Relaxed structures from a DFT study of P on N's site in AlN (P63mc)

They can include metastable forms, forms that only their symmetry keeps from distorting, and reference structures, such as a clean host or a free molecule. Many lattices were held, and may come from another functional. Learned potentials proposed many of the starting structures, and made any amorphous part.

A supercell with the defect (80 Al, 79 N and 1 P atoms, charge +3, net moment 1 μB), relaxed in HSE06:
160
Lattice="-12.4285 0 0 6.2142 -5.3817 9.9579 -1.5536 13.4542 0" pbc="T T T"
Al -9.307 1.759 0.001
Al -6.216 1.798 0.032
Al -3.107 1.795 0.027
Al -4.65 4.484 0.012
Al -1.554 4.475 0
Al -3.088 7.179 0.008
Al -10.872 9.876 0.003
Al -7.745 9.885 0.007
Al -4.652 9.868 0.01
Al -1.554 9.862 0.012
Al -3.119 12.544 0.013
Al -12.438 12.553 0.004
Al -9.329 12.558 0.029
Al -6.214 12.567 0.02
Al -10.756 6.203 1.556
N -10.853 4.381 1.742
N -9.227 7.202 1.752
N -10.878 -0.913 1.897
N -7.77 -0.905 1.927
N -4.653 -0.894 1.923
N -1.553 -0.914 1.905
N -9.31 1.77 1.902
N -6.211 1.793 1.934
N -3.101 1.795 1.926
N -0.004 1.777 1.889
N -7.757 4.482 1.889
N -4.648 4.484 1.918
N -1.531 4.503 1.903
N -6.181 7.176 1.882
N -3.038 7.17 1.907
N -10.882 9.838 1.902
N -1.518 9.82 1.909
N -7.757 9.865 1.9
N -4.642 9.858 1.905
Al -9.305 3.566 2.44
Al 0.011 3.57 2.439
Al -7.738 6.278 2.441
Al -9.309 8.966 2.446
Al -10.874 0.882 2.473
Al -7.757 0.889 2.506
Al -4.657 0.898 2.512
Al -1.554 0.883 2.488
Al -6.205 3.584 2.5
Al -3.096 3.585 2.497
Al -4.638 6.281 2.479
N 0.281 7.016 2.483
Al -6.202 8.966 2.48
Al -3.094 8.965 2.507
Al -10.879 11.655 2.491
Al -7.761 11.66 2.489
Al -4.66 11.653 2.498
Al -1.551 11.652 2.488
Al -1.564 6.239 2.595
Al 0.026 9.008 2.599
P 1.186 6.481 3.922
N -9.318 3.572 4.348
N -0.031 3.581 4.349
N -7.771 6.286 4.349
N -9.334 -1.791 4.387
N -6.214 -1.787 4.394
N -3.117 -1.794 4.4
N -0.021 -1.751 4.381
N -7.75 0.898 4.43
N -4.666 0.905 4.447
N -1.567 0.904 4.389
N 1.552 0.901 4.375
N -6.223 3.582 4.427
N -3.106 3.596 4.4
N -4.696 6.283 4.374
N -9.344 9.003 4.356
N -6.231 8.965 4.381
N -3.123 8.979 4.406
N -1.677 6.294 4.467
N -0.08 9.09 4.469
Al -7.778 -0.912 4.96
Al -4.662 -0.905 4.977
Al -1.569 -0.883 4.968
Al 1.545 -0.89 4.978
Al -9.321 1.771 4.954
Al -6.212 1.796 5.008
Al -3.099 1.808 4.975
Al -0.01 1.766 4.957
Al 1.544 4.261 4.994
Al -7.784 4.494 4.953
Al -4.659 4.5 4.96
Al -1.572 4.495 5.009
Al -6.214 7.18 4.972
Al -3.211 7.198 5.018
Al -9.141 7.306 5.011
Al -7.759 9.889 4.963
Al -4.682 9.867 4.976
Al 1.527 9.897 5.019
Al -1.63 9.961 5.021
Al -0.371 7.407 5.206
N -7.793 4.504 6.848
N 1.546 4.511 6.834
N -9.357 7.174 6.844
N -6.235 -3.613 6.857
N -3.119 -3.61 6.869
N -0.024 -3.571 6.911
N 3.092 -3.587 6.905
N -7.785 -0.92 6.855
N -4.658 -0.924 6.903
N -1.547 -0.896 6.862
N 1.552 -0.889 6.881
N -3.083 1.805 6.901
N 0.019 1.815 6.852
N 3.092 1.814 6.851
N -4.651 4.515 6.855
N -1.544 4.501 6.891
N -6.241 7.168 6.872
N -3.131 7.187 6.907
N -0.061 7.216 6.992
N -6.195 1.788 7.076
Al -6.245 -1.826 7.432
Al -3.072 -1.829 7.433
Al -7.854 0.843 7.408
Al -4.572 0.845 7.408
Al -1.507 0.889 7.429
Al -3.105 3.623 7.442
Al -6.214 3.697 7.405
Al 0.002 -1.78 7.487
Al 3.091 -1.796 7.484
Al 1.552 0.901 7.465
Al -0.009 3.594 7.475
Al 3.107 3.597 7.47
Al -7.787 6.282 7.479
Al -4.678 6.299 7.488
Al -1.602 6.277 7.537
Al 1.516 6.297 7.476
Al -6.227 8.963 7.465
Al -3.119 8.975 7.498
Al -0.021 9.022 7.546
Al 3.084 8.979 7.487
Al -6.229 1.809 9.244
N -6.254 -1.837 9.32
N -3.056 -1.838 9.32
N -1.487 0.881 9.316
N 4.647 0.874 9.329
N -6.209 3.623 9.328
N -3.096 3.638 9.329
N -4.664 -4.491 9.364
N -1.542 -4.496 9.39
N 1.553 -4.469 9.419
N 4.645 -4.506 9.372
N 0.018 -1.796 9.381
N 3.113 -1.795 9.383
N 1.587 0.897 9.367
N 0.012 3.591 9.363
N 3.116 3.586 9.361
N -7.78 6.27 9.369
N -4.668 6.279 9.382
N -1.561 6.286 9.412
N 1.546 6.273 9.364
N -4.623 0.876 9.497
Al -4.654 -1.081 9.814
Al -2.947 1.875 9.821
Al -1.529 -0.908 9.94
Al 0.046 1.795 9.947
Al -6.23 -3.626 9.95
